Relaxed structures from a DFT study of Ti on Si's site at the C core of the basal 30° Shockley partial in SiC (P63mc)

They can include metastable forms and reference structures, such as a clean host or a free molecule. Learned potentials proposed many of the starting structures, and made any amorphous part.

The defect in the dipole's cell (C448Si447Ti, charge +2), relaxed in r2SCAN:
896
Lattice="19.1785 -20.1684 -0.681 18.2296 20.1684 0.7312 0 0 12.3107" pbc="T T T"
C 20.71 -0.314 0.03
Si 17.149 0.309 0.042
Si 20.815 -2.204 0.147
C 15.401 -0.334 0.096
Ti 11.853 0.3 0.059
C 17.268 -17.957 0.178
Si 20.834 -17.332 0.187
C 20.885 -15.442 0.243
C 20.898 -5.355 0.25
Si 19.105 -4.732 0.237
C 19.055 -2.836 0.169
C 24.432 -2.802 0.2
Si 15.494 -2.224 0.203
Si 26.204 -2.15 0.218
C 15.551 -15.434 0.276
Si 19.114 -14.808 0.253
C 19.139 -12.914 0.287
C 24.498 -12.924 0.311
Si 15.587 -12.286 0.322
Si 20.925 -12.29 0.289
C 15.593 -10.405 0.326
C 20.932 -10.398 0.302
Si 17.371 -9.773 0.303
Si 22.713 -9.765 0.324
C 17.364 -7.881 0.288
C 22.706 -7.862 0.32
Si 15.584 -7.264 0.303
Si 20.918 -7.247 0.288
C 15.567 -5.381 0.279
Si 13.785 -4.763 0.32
Si 24.47 -4.704 0.286
C 13.748 -2.873 0.289
C 13.805 -12.903 0.362
C 10.257 -10.392 0.43
C 26.286 -10.4 0.383
Si 12.038 -9.774 0.378
Si 28.07 -9.77 0.446
C 12.034 -7.897 0.361
Si 10.253 -7.289 0.423
Si 26.284 -7.219 0.392
C 10.249 -5.42 0.429
C 26.279 -5.302 0.363
Si 10.248 -2.349 0.358
C 28.066 -7.853 0.471
Si 8.476 -4.794 0.503
Si 29.896 -4.704 0.531
C 8.48 -2.921 0.546
C 31.671 -5.347 0.585
C 29.935 -2.797 0.583
Si 4.998 -2.22 0.649
Si 8.638 0.254 0.6
C 3.218 -2.844 0.661
Si 31.754 -2.194 0.671
C 5.07 -0.326 0.745
C 31.874 -0.295 0.81
Si 3.322 0.313 0.771
Si 35.421 0.322 0.82
Si 30.149 0.355 0.881
C 3.422 2.204 0.867
Si 7.043 2.794 0.932
Si 33.746 2.849 0.947
C 8.841 2.123 0.977
C 30.202 2.247 1.011
C 7.084 4.691 0.99
Si 5.299 5.341 0.96
Si 7.108 7.864 1.038
Si 28.486 2.983 1.141
Si 10.69 5.306 1.113
Si 32.023 5.381 1.063
C 10.688 7.219 1.119
C 28.489 4.83 1.164
Si 26.708 5.43 1.247
C 26.707 7.299 1.237
Si 12.471 7.856 1.201
Si 28.486 7.909 1.175
C 12.464 9.758 1.211
Si 24.925 10.402 1.232
C 24.928 12.28 1.227
Si 12.473 12.921 1.241
C 25 2.255 1.334
Si 12.516 2.808 1.344
C 12.496 4.701 1.254
C 23.182 4.754 1.332
Si 16.074 5.35 1.326
Si 21.399 5.377 1.349
C 16.052 7.247 1.281
C 21.383 7.266 1.313
Si 17.826 7.878 1.304
Si 23.15 7.902 1.289
C 17.817 9.767 1.291
C 23.149 9.778 1.269
Si 14.248 10.391 1.257
Si 19.595 10.401 1.293
C 14.252 12.294 1.276
C 19.603 12.294 1.299
Si 17.827 12.916 1.305
Si 23.158 12.911 1.272
C 17.851 14.806 1.333
C 23.174 14.792 1.301
Si 16.082 15.438 1.329
Si 21.41 15.432 1.335
C 14.33 2.181 1.417
C 19.708 2.215 1.44
Si 17.914 2.837 1.433
Si 23.218 2.872 1.387
C 17.865 4.726 1.361
C 16.128 17.335 1.385
Si 17.923 17.964 1.406
Si 25.07 0.361 1.473
C 17.997 19.859 1.482
C 18.068 -0.324 1.589
C 23.352 -0.298 1.556
Si 14.454 0.279 1.619
Si 19.81 0.321 1.553
C 19.928 -17.96 1.711
Si 18.168 -17.328 1.728
C 16.399 -2.851 1.742
C 21.734 -2.823 1.707
Si 18.152 -2.213 1.697
Si 23.499 -2.188 1.704
C 18.213 -15.44 1.786
Si 16.449 -14.803 1.817
Si 21.791 -14.815 1.792
C 21.817 -12.916 1.825
Si 18.253 -12.29 1.832
Si 23.605 -12.294 1.848
C 18.26 -10.403 1.84
Si 20.039 -9.769 1.839
C 20.032 -7.873 1.828
Si 18.249 -7.255 1.821
C 18.229 -5.367 1.788
C 23.583 -5.335 1.826
Si 16.443 -4.744 1.801
Si 21.781 -4.722 1.783
C 27.206 -2.72 1.826
Si 12.843 -2.265 1.842
C 12.716 -0.424 1.803
C 16.47 -12.914 1.852
Si 12.926 -12.272 1.914
C 12.928 -10.4 1.908
C 23.609 -10.396 1.868
Si 14.704 -9.773 1.868
Si 25.392 -9.763 1.912
C 14.697 -7.885 1.851
C 25.387 -7.848 1.92
Si 12.915 -7.271 1.889
Si 23.596 -7.235 1.864
C 12.898 -5.388 1.877
Si 27.191 -4.664 1.905
Si 9.364 -9.774 1.979
C 9.362 -7.902 1.968
Si 7.588 -7.278 2.028
Si 28.966 -7.23 2.027
C 28.975 -5.317 2.041
Si 11.116 -4.771 1.955
C 11.072 -2.852 1.967
C 7.596 -5.406 2.052
Si 5.838 -4.75 2.107
Si 32.584 -4.726 2.147
Si 7.664 -2.263 2.123
Si 29.052 -2.169 2.123
C 5.874 -2.856 2.164
C 32.631 -2.825 2.208
Si 2.347 -2.208 2.211
C 7.821 -0.368 2.2
Si 34.435 -2.203 2.251
C 2.415 -0.313 2.287
C 34.522 -0.307 2.347
Si 0.665 0.319 2.307
Si 6.02 0.289 2.277
C 29.28 -0.292 2.418
Si 32.776 0.332 2.374
Si 27.646 0.554 2.362
C 6.121 2.176 2.439
Si 4.341 2.821 2.424
C 32.848 2.22 2.479
Si 31.108 2.872 2.547
C 4.391 4.714 2.482
Si 9.777 2.726 2.612
C 9.79 4.646 2.617
C 31.126 4.753 2.607
Si 7.998 5.31 2.553
C 8.007 7.224 2.58
Si 9.791 7.851 2.648
C 27.625 2.372 2.707
Si 29.376 5.427 2.69
C 29.376 7.295 2.706
C 9.786 9.758 2.675
Si 11.569 10.392 2.74
Si 25.853 2.932 2.833
C 25.828 4.794 2.806
Si 13.395 5.335 2.796
C 13.376 7.236 2.756
C 24.043 7.283 2.826
Si 15.154 7.868 2.807
Si 20.491 7.888 2.849
Si 25.815 7.908 2.782
C 15.144 9.761 2.803
C 20.485 9.772 2.831
C 25.815 9.777 2.763
Si 16.925 10.395 2.827
Si 22.26 10.405 2.812
C 11.569 12.303 2.765
C 16.931 12.293 2.839
C 22.267 12.291 2.813
Si 15.154 12.914 2.825
Si 20.495 12.916 2.839
C 11.605 2.124 2.882
C 22.363 2.23 2.948
Si 15.233 2.82 2.949
C 15.19 4.711 2.864
C 20.529 4.736 2.9
Si 18.742 5.362 2.893
Si 24.05 5.404 2.852
C 18.721 7.256 2.85
C 15.177 14.809 2.853
C 20.516 14.803 2.868
Si 18.749 15.436 2.882
C 18.792 17.331 2.937
C 26.078 -0.245 3.044
C 17.038 2.204 2.98
Si 20.574 2.85 2.964
C 15.422 -0.341 3.149
C 20.717 -0.312 3.116
Si 17.158 0.308 3.103
Si 22.456 0.339 3.072
C 19.058 -2.835 3.25
Si 20.819 -2.202 3.227
C 17.269 -17.958 3.258
Si 20.836 -17.333 3.263
C 20.886 -15.443 3.32
Si 19.115 -14.809 3.331
C 20.899 -5.354 3.329
Si 19.106 -4.731 3.316
C 24.454 -2.788 3.274
Si 15.497 -2.231 3.272
Si 26.237 -2.135 3.296
Si 11.809 0.234 3.317
C 15.552 -15.435 3.355
C 13.805 -12.905 3.441
C 19.14 -12.914 3.365
C 24.498 -12.923 3.388
Si 15.588 -12.287 3.399
Si 20.926 -12.29 3.366
C 15.593 -10.406 3.401
C 20.932 -10.398 3.38
Si 17.371 -9.774 3.38
Si 22.713 -9.765 3.401
C 12.034 -7.898 3.439
C 17.365 -7.883 3.365
C 22.706 -7.862 3.398
Si 15.586 -7.267 3.381
Si 20.918 -7.247 3.366
C 15.57 -5.385 3.355
C 26.284 -5.3 3.436
Si 13.79 -4.774 3.4
Si 24.479 -4.697 3.36
C 13.757 -2.896 3.36
C 10.256 -10.393 3.51
C 26.287 -10.403 3.459
Si 12.037 -9.776 3.455
Si 28.07 -9.771 3.523
C 28.067 -7.854 3.548
Si 10.253 -7.29 3.492
Si 26.285 -7.219 3.467
C 10.248 -5.423 3.502
Si 8.477 -4.793 3.59
Si 29.897 -4.712 3.61
Si 10.233 -2.323 3.608
C 31.673 -5.35 3.664
C 8.475 -2.92 3.652
C 3.218 -2.843 3.733
C 29.939 -2.809 3.667
Si 4.999 -2.221 3.719
Si 31.757 -2.195 3.753
C 5.079 -0.326 3.79
Si 3.327 0.312 3.829
Si 8.598 0.261 3.843
C 31.877 -0.297 3.904
Si 35.423 0.321 3.903
Si 30.153 0.36 3.939
C 3.425 2.202 3.942
Si 7.035 2.803 4.017
Si 33.747 2.849 4.025
Si 5.299 5.343 4.037
C 8.812 2.138 4.08
C 30.219 2.241 4.092
C 7.081 4.696 4.069
Si 32.024 5.38 4.14
Si 7.11 7.859 4.114
C 10.223 -0.511 4.168
Si 28.507 2.95 4.205
C 28.487 4.804 4.247
Si 10.698 5.296 4.189
C 10.69 7.213 4.194
C 12.502 4.686 4.321
Si 26.711 5.422 4.323
C 26.709 7.293 4.315
Si 12.472 7.853 4.278
Si 28.486 7.908 4.255
C 12.464 9.756 4.288
C 23.149 9.776 4.347
Si 14.249 10.389 4.335
Si 24.925 10.401 4.309
C 24.928 12.28 4.305
Si 12.474 12.919 4.318
Si 23.158 12.911 4.348
C 25.005 2.27 4.407
Si 12.536 2.791 4.417
C 17.865 4.724 4.439
C 23.184 4.756 4.408
Si 16.074 5.347 4.403
Si 21.4 5.378 4.426
C 16.052 7.245 4.358
C 21.384 7.266 4.39
Si 17.826 7.877 4.382
Si 23.151 7.901 4.366
C 17.817 9.766 4.369
Si 19.595 10.401 4.371
C 14.253 12.292 4.354
C 19.603 12.293 4.377
Si 17.827 12.915 4.383
C 17.851 14.806 4.412
C 23.173 14.792 4.375
Si 16.082 15.437 4.408
Si 21.41 15.432 4.41
Si 25.116 0.396 4.525
C 14.358 2.187 4.494
C 19.708 2.215 4.517
Si 17.912 2.835 4.51
Si 23.217 2.876 4.462
C 16.129 17.334 4.465
Si 17.923 17.963 4.486
C 23.398 -0.292 4.633
Si 19.806 0.321 4.633
C 17.999 19.859 4.566
C 18.056 -0.321 4.67
Si 14.542 0.292 4.673
C 19.931 -17.961 4.789
Si 18.17 -17.329 4.807
C 16.393 -2.847 4.823
C 21.746 -2.818 4.783
Si 18.149 -2.211 4.776
Si 23.515 -2.185 4.779
C 12.856 -0.372 4.78
C 18.214 -15.441 4.864
Si 16.45 -14.803 4.895
Si 21.789 -14.811 4.87
C 16.47 -12.913 4.93
C 21.816 -12.914 4.903
Si 18.253 -12.29 4.91
Si 23.605 -12.295 4.926
C 18.26 -10.403 4.918
C 23.609 -10.396 4.946
Si 14.708 -9.779 4.946
Si 20.039 -9.769 4.917
C 14.706 -7.899 4.929
C 20.031 -7.872 4.906
Si 18.247 -7.255 4.898
Si 23.598 -7.234 4.939
C 18.227 -5.366 4.866
C 23.587 -5.332 4.9
Si 16.44 -4.742 4.879
Si 21.786 -4.719 4.859
C 27.2 -2.733 4.908
Si 12.881 -2.269 4.896
Si 12.925 -12.274 4.991
C 12.927 -10.401 4.986
Si 25.393 -9.764 4.989
C 9.364 -7.894 5.046
C 25.389 -7.848 4.996
Si 12.93 -7.292 4.968
C 12.929 -5.428 4.956
Si 11.156 -4.842 5.026
Si 27.188 -4.674 4.982
C 11.171 -3.013 5.032
Si 9.365 -9.77 5.057
Si 7.588 -7.277 5.106
Si 28.966 -7.232 5.105
C 7.59 -5.406 5.131
C 28.974 -5.321 5.119
Si 5.829 -4.755 5.185
Si 32.584 -4.727 5.225
C 5.844 -2.869 5.243
Si 7.604 -2.251 5.203
Si 29.028 -2.186 5.186
C 32.631 -2.827 5.288
Si 2.355 -2.208 5.289
Si 34.435 -2.204 5.331
C 7.615 -0.357 5.296
C 2.435 -0.313 5.365
C 29.18 -0.278 5.427
C 34.52 -0.307 5.43
Si 0.675 0.318 5.385
Si 5.929 0.304 5.366
Si 32.776 0.332 5.451
C 6.099 2.189 5.519
Si 4.332 2.832 5.503
C 32.851 2.219 5.561
Si 31.114 2.874 5.623
C 4.386 4.721 5.56
Si 8.002 5.31 5.63
Si 27.62 0.54 5.744
Si 9.799 2.741 5.681
C 9.796 4.654 5.695
C 31.127 4.751 5.686
C 8.007 7.223 5.658
Si 9.792 7.848 5.725
C 27.603 2.335 5.775
Si 29.374 5.418 5.767
C 13.374 7.23 5.832
C 29.375 7.288 5.784
C 9.786 9.757 5.752
C 25.816 9.777 5.841
Si 11.569 10.391 5.817
C 11.569 12.302 5.842
C 10.246 -0.517 5.906
C 11.637 2.154 5.948
Si 25.828 2.937 5.918
C 15.19 4.713 5.945
C 25.827 4.792 5.886
Si 13.392 5.326 5.873
Si 24.047 5.405 5.931
C 18.722 7.256 5.928
C 24.044 7.283 5.904
Si 15.153 7.865 5.885
Si 20.491 7.888 5.926
Si 25.816 7.908 5.859
C 15.143 9.76 5.88
C 20.486 9.772 5.908
Si 16.925 10.394 5.904
Si 22.261 10.406 5.89
C 16.931 12.292 5.917
C 22.268 12.293 5.891
Si 15.153 12.914 5.902
Si 20.495 12.917 5.916
C 15.177 14.808 5.931
C 20.517 14.803 5.946
C 22.366 2.231 6.022
Si 15.235 2.822 6.03
Si 20.574 2.851 6.04
C 20.53 4.736 5.977
Si 18.743 5.363 5.969
Si 18.751 15.437 5.96
C 18.796 17.332 6.016
Si 22.469 0.341 6.145
C 17.038 2.205 6.062
C 20.729 -0.311 6.186
C 26.067 -0.263 6.167
Si 11.87 0.264 6.21
Si 17.151 0.31 6.196
C 17.268 -17.958 6.337
Si 20.835 -17.332 6.343
C 19.063 -2.834 6.324
Si 20.824 -2.201 6.301
C 15.405 -0.333 6.251
C 15.552 -15.435 6.434
C 20.885 -15.442 6.398
Si 19.115 -14.808 6.409
C 19.14 -12.914 6.443
Si 20.926 -12.29 6.444
C 17.363 -7.881 6.443
Si 20.919 -7.246 6.443
C 15.566 -5.38 6.434
C 20.901 -5.352 6.404
Si 19.108 -4.731 6.392
Si 24.477 -4.702 6.44
C 13.748 -2.868 6.445
C 24.452 -2.792 6.356
Si 15.497 -2.222 6.358
Si 26.235 -2.169 6.39
C 13.806 -12.905 6.518
C 24.5 -12.926 6.466
Si 15.588 -12.287 6.478
C 15.593 -10.406 6.481
C 20.932 -10.398 6.457
C 26.287 -10.402 6.536
Si 12.036 -9.776 6.534
Si 17.37 -9.773 6.458
Si 22.714 -9.764 6.478
C 12.032 -7.898 6.517
C 22.707 -7.861 6.474
Si 15.583 -7.264 6.458
Si 26.284 -7.222 6.545
C 26.282 -5.304 6.515
Si 13.784 -4.761 6.476
Si 10.253 -2.319 6.501
C 10.256 -10.395 6.586
Si 28.07 -9.771 6.601
C 28.067 -7.855 6.626
Si 10.253 -7.286 6.578
C 10.25 -5.416 6.585
C 31.669 -5.347 6.741
Si 8.48 -4.784 6.656
Si 29.892 -4.709 6.687
C 8.488 -2.906 6.696
C 29.926 -2.795 6.739
Si 8.668 0.249 6.747
C 3.219 -2.844 6.817
Si 5 -2.22 6.805
Si 31.747 -2.199 6.827
C 5.073 -0.326 6.901
Si 3.325 0.313 6.927
C 31.844 -0.297 6.967
Si 35.421 0.322 6.98
Si 30.129 0.376 7.021
C 3.423 2.203 7.022
C 8.846 2.118 7.138
Si 7.049 2.789 7.087
Si 33.747 2.849 7.105
C 7.088 4.687 7.145
Si 5.302 5.338 7.114
C 30.208 2.246 7.167
Si 32.024 5.38 7.219
Si 7.111 7.86 7.191
Si 28.5 2.945 7.302
C 28.477 4.794 7.322
Si 10.697 5.3 7.27
C 10.69 7.216 7.273
Si 28.486 7.907 7.331
C 12.498 4.688 7.405
Si 26.704 5.422 7.406
C 16.053 7.248 7.435
C 26.708 7.292 7.393
Si 12.472 7.856 7.354
Si 23.151 7.901 7.444
C 12.464 9.758 7.365
C 17.818 9.767 7.446
C 23.149 9.777 7.424
Si 14.248 10.39 7.412
Si 19.595 10.401 7.448
Si 24.925 10.402 7.387
C 14.252 12.294 7.431
C 24.928 12.281 7.383
Si 12.472 12.92 7.396
Si 23.158 12.911 7.427
C 24.998 2.267 7.491
Si 12.524 2.789 7.5
Si 23.209 2.877 7.543
C 17.867 4.727 7.516
C 23.182 4.756 7.487
Si 16.076 5.351 7.481
Si 21.398 5.379 7.504
C 21.383 7.266 7.468
Si 17.827 7.878 7.459
C 19.603 12.294 7.454
Si 17.827 12.916 7.46
C 17.851 14.806 7.489
C 23.174 14.793 7.458
Si 16.082 15.437 7.485
Si 21.41 15.432 7.491
C 16.128 17.334 7.544
Si 25.093 0.394 7.644
C 14.343 2.19 7.576
C 19.71 2.216 7.593
Si 17.916 2.839 7.587
Si 17.923 17.963 7.564
C 17.997 19.859 7.641
C 18.073 -0.323 7.738
C 23.383 -0.294 7.713
Si 19.813 0.322 7.703
C 12.665 -0.351 7.848
Si 14.457 0.298 7.759
C 19.929 -17.959 7.867
Si 18.169 -17.327 7.884
C 18.214 -15.44 7.941
Si 21.792 -14.814 7.946
C 18.23 -5.366 7.942
Si 21.783 -4.72 7.938
C 16.402 -2.849 7.896
C 21.742 -2.819 7.862
Si 18.155 -2.212 7.85
Si 23.509 -2.188 7.862
Si 16.45 -14.803 7.973
C 16.471 -12.914 8.007
C 21.817 -12.915 7.98
Si 18.254 -12.289 7.987
Si 23.605 -12.294 8.002
C 18.26 -10.403 7.995
C 23.609 -10.395 8.022
Si 14.703 -9.773 8.023
Si 20.039 -9.769 7.994
C 14.695 -7.884 8.006
C 20.032 -7.872 7.982
Si 12.913 -7.269 8.043
Si 18.249 -7.255 7.975
Si 23.597 -7.235 8.017
C 12.895 -5.385 8.029
C 23.585 -5.334 7.979
Si 16.444 -4.742 7.955
C 27.192 -2.74 7.993
Si 12.834 -2.235 7.973
Si 12.925 -12.275 8.068
C 12.926 -10.402 8.063
Si 9.363 -9.773 8.134
Si 25.392 -9.763 8.066
C 9.362 -7.9 8.122
C 25.388 -7.848 8.074
Si 11.116 -4.759 8.106
Si 27.185 -4.68 8.065
C 11.071 -2.832 8.116
Si 7.589 -7.274 8.182
Si 28.966 -7.231 8.183
C 7.599 -5.399 8.206
C 28.973 -5.317 8.197
Si 5.839 -4.748 8.262
Si 32.581 -4.725 8.303
C 5.878 -2.854 8.32
Si 7.669 -2.256 8.277
Si 29.017 -2.186 8.27
C 32.624 -2.822 8.364
Si 2.348 -2.208 8.366
Si 34.43 -2.203 8.407
C 7.83 -0.363 8.353
C 2.416 -0.313 8.442
Si 6.025 0.29 8.431
C 29.151 -0.273 8.504
C 34.506 -0.306 8.502
Si 0.666 0.319 8.462
Si 32.757 0.335 8.53
C 6.122 2.177 8.594
C 32.843 2.22 8.637
Si 4.342 2.821 8.578
C 4.391 4.715 8.636
Si 31.106 2.874 8.711
Si 7.998 5.313 8.709
C 8.006 7.226 8.736
Si 9.778 2.733 8.765
C 9.789 4.652 8.773
C 31.123 4.751 8.763
Si 29.371 5.417 8.847
Si 9.791 7.852 8.802
C 9.786 9.759 8.829
Si 27.604 0.542 8.913
C 27.592 2.336 8.866
Si 13.397 5.343 8.942
C 13.377 7.242 8.906
C 29.373 7.287 8.857
Si 25.814 7.908 8.938
C 25.815 9.776 8.917
Si 11.569 10.392 8.895
C 11.569 12.303 8.92
C 11.607 2.142 9.038
Si 25.819 2.936 9.009
C 15.192 4.717 9.019
C 25.824 4.792 8.966
Si 18.741 5.363 9.048
Si 24.044 5.406 9.011
C 18.721 7.256 9.006
C 24.042 7.283 8.982
Si 15.155 7.87 8.961
Si 20.49 7.888 9.004
C 15.144 9.764 8.958
C 20.485 9.772 8.986
Si 16.925 10.396 8.982
Si 22.26 10.405 8.967
C 16.931 12.294 8.994
C 22.267 12.292 8.968
Si 15.152 12.915 8.98
Si 20.495 12.916 8.994
C 15.175 14.81 9.009
C 20.516 14.803 9.023
Si 18.749 15.436 9.038
C 17.041 2.206 9.135
C 22.358 2.231 9.101
Si 15.238 2.826 9.104
Si 20.57 2.851 9.119
C 20.527 4.737 9.055
C 18.793 17.33 9.093
C 26.04 -0.267 9.24
Si 17.16 0.311 9.249
Si 22.447 0.339 9.226
C 15.423 -0.335 9.285
C 20.71 -0.312 9.261
C 17.267 -17.957 9.412
Si 20.836 -17.332 9.418
C 19.057 -2.835 9.403
C 24.445 -2.794 9.436
Si 15.497 -2.226 9.421
Si 20.817 -2.202 9.38
Si 11.805 0.262 9.445
C 15.551 -15.434 9.509
C 20.886 -15.442 9.475
Si 19.115 -14.808 9.486
C 19.14 -12.914 9.52
C 24.496 -12.92 9.543
Si 20.926 -12.29 9.521
C 20.932 -10.398 9.535
Si 17.371 -9.773 9.535
C 17.364 -7.882 9.519
Si 15.585 -7.264 9.535
Si 20.918 -7.247 9.52
C 15.568 -5.382 9.508
C 20.899 -5.354 9.482
Si 13.787 -4.766 9.545
Si 19.105 -4.731 9.47
Si 24.474 -4.703 9.52
C 13.751 -2.88 9.494
Si 26.226 -2.166 9.475
C 13.805 -12.904 9.595
Si 15.588 -12.286 9.554
C 15.593 -10.405 9.556
C 26.286 -10.399 9.614
Si 12.037 -9.774 9.609
Si 22.713 -9.765 9.556
C 12.033 -7.896 9.593
C 22.706 -7.862 9.552
Si 10.253 -7.287 9.645
Si 26.283 -7.222 9.624
C 26.28 -5.305 9.595
C 10.256 -10.392 9.663
Si 28.07 -9.77 9.679
C 28.067 -7.854 9.704
C 10.249 -5.418 9.653
Si 8.479 -4.788 9.746
C 31.667 -5.344 9.819
Si 29.89 -4.702 9.767
C 8.481 -2.91 9.809
C 29.92 -2.786 9.82
Si 10.238 -2.315 9.764
C 3.219 -2.843 9.888
Si 5 -2.22 9.874
Si 31.741 -2.194 9.906
C 5.078 -0.325 9.942
C 31.829 -0.292 10.047
Si 3.326 0.313 9.983
Si 8.594 0.275 9.999
Si 35.42 0.323 10.054
Si 30.102 0.38 10.142
C 3.424 2.203 10.096
C 8.806 2.152 10.232
C 30.196 2.252 10.247
Si 7.03 2.81 10.17
Si 33.745 2.85 10.181
C 7.076 4.703 10.224
Si 5.296 5.346 10.192
C 10.229 -0.492 10.329
Si 10.695 5.31 10.344
Si 32.023 5.381 10.296
C 10.688 7.223 10.349
Si 7.107 7.864 10.268
Si 28.479 2.951 10.403
C 28.479 4.804 10.398
Si 12.473 7.856 10.431
Si 28.485 7.91 10.407
C 12.464 9.758 10.443
C 12.506 4.716 10.465
Si 26.704 5.426 10.485
C 16.051 7.247 10.514
C 21.383 7.267 10.546
C 26.707 7.296 10.47
Si 17.825 7.878 10.537
Si 23.15 7.902 10.522
C 17.817 9.767 10.524
C 23.149 9.778 10.502
Si 14.248 10.392 10.49
Si 19.595 10.401 10.526
Si 24.925 10.403 10.463
C 14.251 12.295 10.509
C 19.602 12.294 10.532
C 24.929 12.282 10.458
Si 12.471 12.922 10.474
Si 17.827 12.916 10.538
Si 23.158 12.912 10.502
C 23.174 14.794 10.53
C 14.352 2.194 10.646
C 24.987 2.26 10.569
Si 12.528 2.83 10.558
Si 23.208 2.875 10.621
C 17.864 4.725 10.595
C 23.179 4.756 10.565
Si 16.073 5.35 10.559
Si 21.397 5.379 10.582
C 17.851 14.806 10.567
Si 16.081 15.438 10.562
Si 21.41 15.433 10.565
C 16.128 17.335 10.619
Si 17.922 17.964 10.64
Si 25.068 0.374 10.725
C 19.706 2.215 10.673
Si 17.912 2.836 10.667
C 17.996 19.859 10.718
C 12.892 -0.405 10.829
C 18.049 -0.321 10.82
C 23.35 -0.294 10.774
Si 14.555 0.296 10.815
Si 19.799 0.32 10.784
C 19.931 -17.96 10.943
C 21.734 -2.823 10.938
Si 18.145 -2.211 10.929
Si 23.497 -2.185 10.937
Si 18.17 -17.328 10.961
C 18.214 -15.44 11.019
Si 16.45 -14.803 11.05
Si 21.788 -14.81 11.025
C 18.225 -5.366 11.02
Si 16.438 -4.741 11.033
Si 21.781 -4.722 11.015
C 16.388 -2.846 10.974
Si 12.879 -2.278 11.046
C 16.47 -12.913 11.084
C 21.815 -12.913 11.059
Si 12.926 -12.271 11.145
Si 18.253 -12.289 11.065
Si 23.604 -12.294 11.081
C 12.928 -10.399 11.141
C 18.26 -10.403 11.073
C 23.609 -10.395 11.101
Si 14.709 -9.778 11.101
Si 20.039 -9.769 11.072
Si 25.392 -9.763 11.145
C 14.707 -7.897 11.084
C 20.031 -7.872 11.061
Si 12.931 -7.289 11.121
Si 18.247 -7.255 11.053
Si 23.596 -7.236 11.095
C 12.93 -5.424 11.107
C 23.582 -5.337 11.057
Si 27.186 -4.674 11.143
C 27.192 -2.738 11.069
Si 9.365 -9.77 11.211
C 9.365 -7.893 11.2
C 25.387 -7.848 11.153
Si 11.155 -4.844 11.18
C 11.17 -3.015 11.187
Si 7.588 -7.277 11.259
Si 28.966 -7.23 11.26
C 7.59 -5.407 11.283
C 28.973 -5.317 11.275
Si 5.829 -4.754 11.34
Si 32.583 -4.724 11.379
C 5.845 -2.868 11.398
C 32.628 -2.823 11.437
Si 2.355 -2.208 11.443
Si 7.605 -2.249 11.361
Si 29.015 -2.159 11.362
C 7.605 -0.351 11.446
Si 34.432 -2.202 11.482
C 2.434 -0.312 11.518
Si 0.674 0.318 11.538
Si 5.92 0.309 11.518
C 29.141 -0.257 11.628
C 34.513 -0.305 11.573
Si 32.768 0.336 11.603
C 6.096 2.194 11.673
C 32.844 2.222 11.711
Si 4.33 2.835 11.658
C 4.384 4.724 11.715
Si 9.778 2.782 11.826
Si 31.104 2.876 11.787
C 9.774 4.686 11.848
C 31.125 4.754 11.839
Si 7.99 5.328 11.785
C 8.001 7.235 11.813
C 27.585 2.376 11.937
Si 29.374 5.428 11.92
C 29.376 7.296 11.933
Si 9.789 7.853 11.88
C 9.786 9.76 11.908
C 25.819 4.801 12.042
Si 13.391 5.334 12.026
C 13.374 7.236 11.989
Si 15.153 7.868 12.041
Si 25.814 7.911 12.015
C 15.143 9.762 12.036
C 25.815 9.78 11.995
Si 11.569 10.393 11.973
Si 22.261 10.406 12.045
C 11.569 12.304 11.998
C 22.268 12.293 12.046
C 10.165 -0.576 12.066
C 11.596 2.292 12.067
Si 25.829 2.94 12.073
C 15.187 4.713 12.101
C 20.528 4.737 12.133
Si 18.742 5.363 12.126
Si 24.044 5.408 12.088
C 18.721 7.256 12.084
C 24.041 7.286 12.059
Si 20.491 7.888 12.082
C 20.486 9.772 12.064
Si 16.925 10.396 12.06
C 16.931 12.293 12.072
Si 15.153 12.915 12.058
Si 20.495 12.917 12.071
C 15.176 14.81 12.086
C 20.517 14.804 12.101
Si 18.75 15.437 12.115
C 25.946 -0.286 12.246
C 17.036 2.205 12.218
C 22.359 2.23 12.181
Si 15.23 2.82 12.185
Si 20.572 2.85 12.197
C 18.796 17.332 12.169
Si 22.447 0.337 12.299
Si 27.581 0.559 12.293
